Relaxed structures: amorphous Zn68Ga24Ge8 oxide

A learned potential made each cell by melting and quenching, and DFT then relaxed it at 0 K.

A cell of the glass, with its volume free (Ga10Ge4O53Zn30), relaxed in r2SCAN+rVV10:
97
Lattice="10.5869 0 0 0 10.5869 0 0 0 10.5869" pbc="T T T"
Ga 1.345 7.362 0.107
Ga 8.169 3.482 0.36
O 5.821 9.541 0.402
O 0.304 9.917 0.404
Zn 10.558 1.265 0.502
Zn 2.259 9.837 0.596
Zn 9.094 6.444 0.655
Zn 0.939 4.234 0.831
O 4.901 2.188 0.926
Zn 3.612 6.258 0.929
O 8.662 8.361 0.933
O 8.899 1.968 1.292
O 1.365 2.425 1.317
Zn 6.345 5.659 1.367
Ga 3.147 1.814 1.459
Ga 7.038 8.933 1.622
O 7.069 3.957 1.949
O 1.027 7.628 1.878
Zn 10.158 8.995 2.164
O 2.539 0.194 2.375
O 9.609 5.615 2.36
Zn 5.702 2.64 2.574
O 1.63 4.9 2.615
O 4.422 5.637 2.569
O 6.764 7.277 2.563
O 7.535 10.125 2.948
Ga 8.537 1.223 2.961
O 10.214 0.188 3.072
O 3.758 2.692 3.166
Zn 8.307 4.198 3.387
Ga 3.273 4.452 3.373
Ga 0.628 6.503 3.384
Ge 1.293 0.476 3.573
Zn 0.533 3.613 3.577
Zn 8.39 6.876 3.594
Zn 5.194 6.941 3.796
O 6.963 1.923 3.869
O 9.437 2.72 3.95
O 9.959 7.933 3.915
O 4.63 8.791 3.918
Zn 6.38 9.504 4.439
O 1.365 1.994 4.493
O 2.226 7.032 4.585
Ga 3.061 8.67 4.848
O 1.631 9.843 4.787
O 0.367 5.229 4.898
O 8.045 5.375 4.876
O 2.98 4.335 5.197
Zn 3.095 2.325 5.414
Zn 9.575 9.075 5.45
Ga 6.431 1.698 5.588
Zn 10.16 2.058 5.627
O 5.426 6.337 5.62
O 7.679 8.485 5.597
O 4.934 2.67 5.937
Ga 1.937 5.736 5.929
Zn 9.47 4.942 6.149
O 5.999 10.529 6.091
O 9.911 0.293 6.221
Zn 7.246 6.647 6.151
Zn 4.785 4.599 6.328
O 3.425 8.954 6.678
Zn 1.209 10.229 6.763
Zn 4.296 0.116 6.974
O 2.568 1.041 6.969
O 7.515 2.117 7.046
O 10.088 3.358 7.08
Zn 4.456 7.39 7.057
O 0.13 8.548 7.08
O 3.39 5.8 7.273
Zn 7.032 9.169 7.36
O 0.846 5.826 7.546
O 8.726 6.349 7.481
Zn 8.887 0.845 7.864
Ge 10.268 7.09 7.901
O 5.907 4.342 8.012
O 5.962 7.72 8.241
Ge 6.354 2.669 8.316
O 5.051 1.436 8.506
Ge 0.116 3.098 8.711
Zn 2.429 5.188 8.735
O 8.17 9.876 8.667
Zn 2.915 1.705 8.776
O 1.87 3.334 8.794
O 10.394 1.404 9.042
Zn 6.532 5.893 9.034
O 7.309 2.401 9.732
O 10.357 7.348 9.68
Zn 4.977 8.186 9.935
Zn 9.388 9.319 9.934
O 10.024 3.957 10.123
O 3.147 0.711 10.36
Zn 5.305 0.707 10.397
O 7.778 5.331 10.429
O 2.039 5.618 10.547
O 5.223 6.325 10.51
O 3.01 8.169 10.491

A cell of the glass, with its volume free (Ga12Ge3O55Zn31), relaxed in r2SCAN+rVV10:
101
Lattice="10.7935 0 0 0 10.7935 0 0 0 10.7935" pbc="T T T"
O 9.267 6.612 0.035
O 1.37 4.965 0.192
Zn 4.194 7.011 0.349
Zn 10.257 4.858 0.407
O 1.589 9.583 0.546
Zn 0.059 10.722 0.486
O 9.27 9.384 0.619
O 7.704 2.028 0.675
Zn 7.969 0.085 0.835
O 5.638 5.771 0.877
Ga 3.738 0.833 1.602
O 6.759 8.278 1.611
Zn 4.462 4.15 1.728
O 5.105 2.221 1.866
O 3.085 7.001 1.892
O 9.983 0.812 2.004
Zn 1.634 5.621 1.97
Zn 8.89 7.937 2.037
Zn 8.744 2.649 2.117
O 10.3 3.803 2.146
Zn 2.408 8.832 2.071
O 4.067 9.972 2.355
O 6.795 0.1 2.502
Ga 6.445 6.411 2.451
Zn 0.603 2.235 2.604
O 2.424 1.543 2.68
O 8.219 6.281 2.83
O 0.343 6.747 2.893
Ga 5.746 9.299 2.883
Ge 6.22 1.632 3.143
O 2.913 4.503 3.068
Zn 9.801 5.327 3.338
O 5.442 4.991 3.389
Ga 3.833 6.159 3.544
O 5.222 7.515 3.536
Ga 10.327 10.439 3.458
O 7.464 2.765 3.602
O 1.149 9.385 3.579
O 9.051 9.156 3.749
Zn 3.374 2.881 4.066
Zn 2.259 0.278 4.283
O 0.302 1.108 4.293
O 5.035 1.628 4.447
Ga 1.028 7.61 4.4
O 6.147 9.574 4.747
Zn 6.352 4.055 4.818
O 2.782 7.07 4.779
O 10.245 5.249 5.169
Ga 7.845 8.996 5.161
Zn 4.352 8.306 5.274
O 3.432 10.072 5.44
O 2.472 2.195 5.608
Zn 5.175 0.229 5.83
Zn 0.584 2.007 5.93
O 7.898 7.249 5.874
Ge 8.901 5.772 6.108
O 0.241 7.883 6.054
O 7.699 4.493 6.17
O 4.987 3.924 6.266
O 8.353 9.949 6.652
Zn 3.433 3.188 6.939
O 5.079 7.707 6.943
Zn 10.135 9.387 6.92
Zn 2.27 10.038 6.929
O 0.505 0.114 7.04
O 10.331 2.658 7.319
O 5.773 0.08 7.612
Zn 6.366 4.099 7.57
Zn 6.847 7.371 7.568
O 9.612 6.064 7.734
Ga 0.67 7.076 7.719
O 2.288 8.136 7.925
Zn 10.671 4.272 8.158
Ga 3.957 7.482 8.316
Ga 7.431 10.435 8.301
Ga 10.5 1.159 8.385
O 1.344 5.485 8.37
O 2.465 3.22 8.575
O 2.828 10.691 8.609
O 6.634 5.785 8.678
O 10.692 8.541 8.768
O 8.787 0.752 8.932
O 7.697 8.542 8.997
O 6.387 3.098 9.244
Zn 4.655 10.456 9.191
Zn 8.362 5.614 9.38
O 3.781 5.965 9.364
Zn 1.797 9.279 9.521
Zn 2.452 1.559 9.586
Zn 8.252 2.505 9.649
O 9.416 4.007 9.699
Ge 2.531 4.673 9.66
O 4.582 8.448 9.847
Ga 9.324 8.233 9.947
O 0.568 1.282 9.998
Zn 5.516 4.743 9.992
O 6.536 10.649 10.159
O 4.003 0.997 10.62
Zn 5.819 1.822 10.623
Zn 6.418 8.699 10.561
O 3.812 3.868 10.725

A cell of the glass, with its volume free (Ga10Ge4O54Zn31), relaxed in r2SCAN+rVV10:
99
Lattice="10.7655 0 0 0 10.7655 0 0 0 10.7655" pbc="T T T"
Zn 10.105 3.233 0.027
Zn 1.559 1.223 0.27
Zn 9.573 6.582 0.312
O 6.682 2.963 0.583
Zn 7.038 1.134 0.791
O 10.56 0.551 0.933
Zn 1.531 4.839 0.903
O 1.724 8.407 0.993
O 5.32 0.388 1.133
O 6.464 5.678 1.108
Ga 4.175 1.789 1.195
Zn 4.75 4.867 1.203
Ga 7.766 4.247 1.382
Ga 3.318 7.642 1.514
O 9.486 8.175 1.458
O 6.512 8.432 1.513
O 0.132 5.961 1.709
Zn 8.136 9.454 1.671
O 3.118 5.807 1.803
O 2.599 1.112 1.945
O 9.327 3.001 1.861
Ga 0.388 7.783 2.116
O 4.366 3.284 2.314
Ga 9.643 1.286 2.405
Zn 5.258 9.72 2.365
O 1.263 3.783 2.643
Zn 7.043 6.848 2.632
O 8.039 0.432 2.778
O 3.946 8.446 3.043
Zn 10.197 4.602 3.116
O 8.16 5.041 3.053
Ga 1.768 2.136 3.224
Zn 2.876 4.639 3.404
O 0.188 1.268 3.726
O 0.625 8.132 3.909
O 5.039 0.248 4.026
Zn 4.64 2.236 4.001
O 7.91 8.002 4.032
Zn 6.924 0.815 4.327
O 5.946 6.306 4.3
Zn 6.942 4.483 4.459
O 2.861 2.754 4.627
Zn 4.262 7.104 4.626
Zn 9.682 8.283 4.669
Zn 3.532 9.996 4.694
O 6.292 2.751 4.874
O 2.822 5.719 4.946
O 10.511 4.632 5.032
Zn 1.669 7.328 5.316
Ga 0.386 0.442 5.367
Ge 7.232 7.166 5.46
O 9.704 10.045 5.465
O 2.138 0.263 5.649
O 3.263 8.401 5.71
Zn 1.548 4.583 5.981
O 7.502 5.455 6.128
O 7.255 0.689 6.29
Zn 2.824 1.934 6.443
Ga 9.644 5.561 6.366
O 8.988 7.383 6.351
O 6.15 8.113 6.446
O 10.15 1.357 6.73
Ge 8.872 0.123 6.799
Zn 6.164 2.472 6.834
O 0.745 6.363 6.761
O 4.455 1.702 7.423
Zn 6.365 9.817 7.36
O 1.76 3.253 7.472
Zn 3.865 8.406 7.519
Zn 6.091 5.8 7.681
O 9.699 4.504 7.872
O 4.321 6.462 7.889
Zn 10.619 2.816 7.963
O 8.235 9.831 8.031
O 6.58 3.859 8.159
Zn 8.725 7.969 8.321
O 4.826 9.833 8.425
Ga 0.879 6.709 8.543
O 2.356 7.882 8.8
Ga 4 0.632 8.921
Zn 8.172 4.859 8.948
O 7.259 6.749 9.038
O 10.597 9.858 9.243
Zn 2.642 3.564 9.253
O 10.097 7.123 9.325
O 9.591 1.88 9.431
Ge 3.523 6.386 9.466
O 2.382 0.202 9.644
O 1.892 5.558 9.647
Zn 5.652 3.373 9.734
O 4.228 4.756 10.008
Zn 1.528 9.26 9.961
Ge 9.677 0.233 10.123
O 4.139 2.146 10.1
O 1.268 3.128 10.611
O 8.898 4.782 10.732
Zn 6.333 7.313 10.654
O 4.311 7.451 10.68
O 8.096 10.566 10.749

A cell of the glass, with its volume free (Ga12Ge3O55Zn31), relaxed in r2SCAN+rVV10:
101
Lattice="10.748 0 0 0 10.748 0 0 0 10.748" pbc="T T T"
Zn 5.867 3.238 0.154
O 6.331 8.784 0.16
O 8.362 6.415 0.344
O 3.725 7.481 0.302
Ge 2.088 7.965 0.28
O 0.929 6.611 0.436
O 4.352 10.711 0.45
O 1.319 3.16 0.476
Zn 9.289 0.321 0.734
Zn 8.015 8.217 1.02
Zn 3.202 3.322 1.188
O 7.491 0.552 1.371
Zn 4.898 6.136 1.405
Zn 4.84 8.993 1.428
Ga 1.234 0.011 1.718
O 1.774 8.962 1.75
O 5.181 2.648 1.767
O 9.215 3.72 1.792
Zn 8.326 5.362 2.107
Zn 4.403 0.963 2.178
Zn 0.146 3.027 2.198
O 10.473 0.955 2.295
Zn 0.349 6.632 2.322
O 2.466 1.194 2.397
O 3.793 4.754 2.387
O 6.475 5.511 2.604
O 4.709 7.642 2.8
O 7.715 8.699 3.02
Ga 7.202 10.515 2.997
O 9.446 6.588 3.055
Zn 5.689 3.84 3.244
O 5.384 10.388 3.166
Zn 2.967 8.159 3.425
O 1.785 6.67 3.509
O 1.471 3.601 3.584
Zn 6.408 7.238 3.637
Ga 2.612 5.091 3.745
Ga 2.161 1.95 4.107
Zn 9.342 8.157 4.104
Zn 10.019 0.605 4.195
O 8.115 0.785 4.273
O 10.646 9.518 4.353
O 3.882 1.778 4.631
O 2.959 9.533 4.707
Zn 4.473 10.659 4.884
O 6.191 3.209 5.026
O 0.879 1.196 5.211
O 3.464 5.206 5.428
Ga 7.132 1.704 5.508
Ga 1.3 9.639 5.52
O 6.277 6.793 5.559
Zn 4.428 3.116 5.96
O 9.191 7.474 5.99
O 6.053 0.179 6.092
Ga 4.765 6.155 6.394
O 1.393 7.882 6.368
O 0.199 5.347 6.66
O 2.604 2.961 6.821
Ga 7.667 6.79 6.8
Zn 2.028 4.819 6.863
Ge 10.684 7.077 6.896
O 8.052 2.263 7.04
Ga 1.458 1.466 7.085
O 1.801 10.371 7.151
O 5.078 4.688 7.548
O 8.039 5.175 7.642
Zn 9.787 4.163 7.713
Zn 2.841 8.633 7.668
Ge 5.668 0.34 7.82
O 5.21 2.043 7.848
Zn 6.739 3.587 7.834
O 4.202 7.222 7.818
O 10.717 2.308 7.937
O 9.623 10.304 7.962
Ga 9.042 1.249 8.253
O 7.192 7.728 8.323
O 4.5 9.913 8.409
O 10.326 7.612 8.528
Zn 3.573 2.802 8.612
O 2.394 5.359 8.726
O 7.087 0.226 8.893
Zn 8.288 9.177 8.886
O 2.256 1.48 8.975
Ga 4.192 5.444 9.123
Zn 5.447 8.023 9.307
Zn 0.123 9.552 9.261
Zn 7.358 5.763 9.546
O 1.977 8.867 9.514
O 10.155 4.629 9.588
O 7.23 3.675 9.774
Zn 3.054 10.647 9.769
Ga 0.667 1.915 9.907
O 9.485 1.708 10.065
Zn 1.262 4.794 10.12
Zn 9.934 6.558 10.05
O 4.08 3.765 10.181
O 5.551 6.072 10.186
Zn 6.309 0.004 10.72
O 0.883 0.191 10.669
Zn 8.931 3.513 10.691
O 9.299 9.26 10.654

A cell of the glass, with its volume free (Ga10Ge4O53Zn30), relaxed in r2SCAN+rVV10:
97
Lattice="10.6772 0 0 0 10.6772 0 0 0 10.6772" pbc="T T T"
O 7.125 8.152 0.043
Ga 10.04 5.52 0.061
Ga 2.276 1.017 0.249
Ga 4.582 3.36 0.22
Zn 9.857 2.547 0.435
Zn 8.823 9.005 0.538
O 7.625 0.088 0.579
O 10.257 7.26 0.656
O 1.889 9.965 0.755
O 0.684 1.607 1.139
O 3.344 2.331 1.132
O 7.956 2.805 1.222
O 10.448 4.221 1.303
Ga 3.302 8.536 1.417
O 4.56 9.891 1.437
O 2.378 5.269 1.621
Zn 1.621 3.396 1.773
O 5.385 4.109 1.773
Ge 7.524 1.231 1.935
Zn 6.54 7.689 1.865
O 4.673 7.188 2.081
Zn 7.295 4.448 2.186
Zn 0.5 10.433 2.212
O 7.971 6.423 2.323
O 9.597 9.186 2.334
Zn 4.163 5.362 2.532
O 5.93 1.234 2.627
Ga 9.673 7.327 2.629
O 1.976 8.268 2.657
Zn 4.347 2.532 3.004
O 6.599 9.284 3.029
Ge 5.07 10.267 3.141
Zn 1.849 6.467 3.235
O 8.629 0.933 3.263
Zn 10.134 4.292 3.44
O 2.293 3.183 3.558
O 0.036 6.1 3.552
O 3.837 0.768 3.793
O 8.155 4.217 3.914
Zn 8.311 9.662 3.947
O 1.002 0.154 4.024
Zn 4.865 7.398 4.099
Zn 2.275 9.418 4.295
O 3.359 5.923 4.382
Zn 7.891 6.085 4.405
O 4.222 9.124 4.36
Ga 1.296 1.881 4.513
Zn 8.595 2.36 4.585
O 9.022 7.723 4.591
O 10.458 2.887 4.699
O 4.865 3.328 4.814
O 6.191 6.531 5.102
Zn 3.074 4.064 5.181
Zn 4.146 1.445 5.535
O 1.48 8.044 5.518
O 7.456 9.947 5.654
Ga 10.444 7.466 5.75
O 2.387 2.166 6.021
Zn 2.853 6.922 6.112
Zn 6.151 3.384 6.255
O 7.901 2.412 6.393
Zn 6.894 0.728 6.763
O 10.339 5.925 6.78
Ga 5.915 6.553 6.883
O 5.243 1.63 7.037
O 2.418 5.088 6.993
O 9.788 8.707 7.091
Ga 7.93 8.996 7.126
O 0.067 0.697 7.479
Zn 9.484 2.393 7.452
O 5.884 4.813 7.542
O 4.215 7.133 7.48
Ge 0.781 5.025 7.725
O 7.312 7.374 7.721
Zn 1.663 1.865 7.754
O 0.377 3.372 7.921
Zn 4.067 4.956 8.06
Ge 0.117 9.756 8.106
O 7.428 10.302 8.33
O 1.56 8.874 8.507
Zn 3.516 8.57 8.717
Zn 4.645 1.139 8.793
O 2.75 1.529 9.243
O 4.655 9.955 9.219
O 8.983 2.33 9.389
Zn 8.547 0.507 9.53
O 0.887 5.592 9.484
Zn 7.557 6.776 9.504
O 10 9.761 9.736
O 5.755 2.515 9.811
Zn 7.429 3.415 9.835
O 3.746 4.692 9.889
O 8.374 5.158 9.994
O 2.873 7.606 10.468
Zn 0.95 8.513 10.467
Zn 5.967 9.772 10.528
Ga 2.48 5.818 10.565

A cell of the glass, with its volume free (Ga10Ge4O53Zn30), relaxed in r2SCAN+rVV10:
97
Lattice="10.6544 0 0 0 10.6544 0 0 0 10.6544" pbc="T T T"
O 1.413 8.409 0.016
O 4.684 7.947 0.141
O 7.38 9.933 0.092
O 4.294 4.732 0.206
O 3.142 10.361 0.173
Ge 8.237 5.495 0.539
O 5.438 1.914 0.697
Zn 6.476 8.501 0.827
O 6.947 6.583 0.975
Ga 3.107 8.549 0.999
Zn 4.931 6.19 1.2
Ga 1.527 5.871 1.349
O 8.836 1.749 1.62
O 1.716 2.115 1.627
Zn 8.09 0.046 1.737
Zn 0.372 8.812 1.688
O 3.045 6.796 1.885
Zn 2.568 0.442 2.006
O 8.837 4.692 2.003
O 0.097 6.883 1.987
Ga 5.481 1.735 2.503
O 1.073 4.551 2.535
O 2.187 9.299 2.532
O 9.501 9.576 2.466
O 6.004 8.552 2.734
Zn 8.392 2.872 3.025
Ge 2.176 3.189 2.993
O 6.541 0.351 3.05
O 3.721 1.651 3.139
Ga 9.887 5.718 3.14
O 5.364 5.87 3.178
O 6.398 3.134 3.337
O 3.456 4.312 3.589
Ga 6.645 7.035 3.652
O 8.468 7.004 3.705
Zn 3.381 6.353 3.792
Ga 9.167 8.735 4.031
Ga 5.227 4.261 4.114
Ge 6.1 9.635 4.204
O 1.556 2.693 4.547
Zn 1.81 8.857 4.532
O 9.213 2.177 4.634
O 9.956 4.99 4.831
Zn 3.25 0.918 4.904
O 7.82 9.723 4.935
O 10.586 8.243 5.074
O 1.619 10.622 5.136
O 2.674 7.293 5.214
O 6.03 7.939 5.163
O 4.915 10.409 5.233
Zn 0.24 1.283 5.302
Zn 8.121 0.858 5.692
Zn 0.97 4.117 5.676
Zn 8.683 3.642 5.768
O 5.454 4.822 5.838
Zn 10.127 6.527 6.05
O 7.124 2.333 6.405
Zn 7.199 8.3 6.626
O 9.683 0.21 6.715
O 3.642 1.556 6.678
Zn 10.284 9.104 6.931
O 0.477 2.65 6.996
Zn 5.345 2.217 7.076
O 0.877 5.535 7.071
Zn 2.305 7.069 7.091
O 8.895 7.585 7.137
Zn 4.579 10.285 7.193
O 8.721 4.522 7.503
Ge 5.218 5.245 7.498
Zn 2.126 1.906 7.721
O 3.562 5.65 8.013
O 6.397 9.349 8.013
O 6.203 6.576 8.1
O 0.932 8.25 8.096
O 3.473 8.953 8.137
Zn 7.584 3.118 8.23
Zn 10.601 4.25 8.244
Zn 10.085 1.306 8.266
Zn 8.166 6.226 8.309
O 5.629 3.766 8.385
O 5.327 0.934 8.68
Zn 5.076 8.09 8.892
O 1.19 0.563 9.001
O 8.198 1.432 9.027
Ga 6.91 0.088 9.178
Ga 1.995 9.545 9.185
O 2.841 2.804 9.387
Zn 0.373 7.046 9.539
O 10.397 2.966 9.634
Ga 3.037 4.65 9.55
O 9.254 6.294 9.969
Zn 4.087 1.254 10.119
O 1.508 5.506 10.181
O 7.594 4.097 10.301
Zn 1.256 2.165 10.442
Zn 5.73 3.565 10.461
Zn 8.833 2.516 10.635
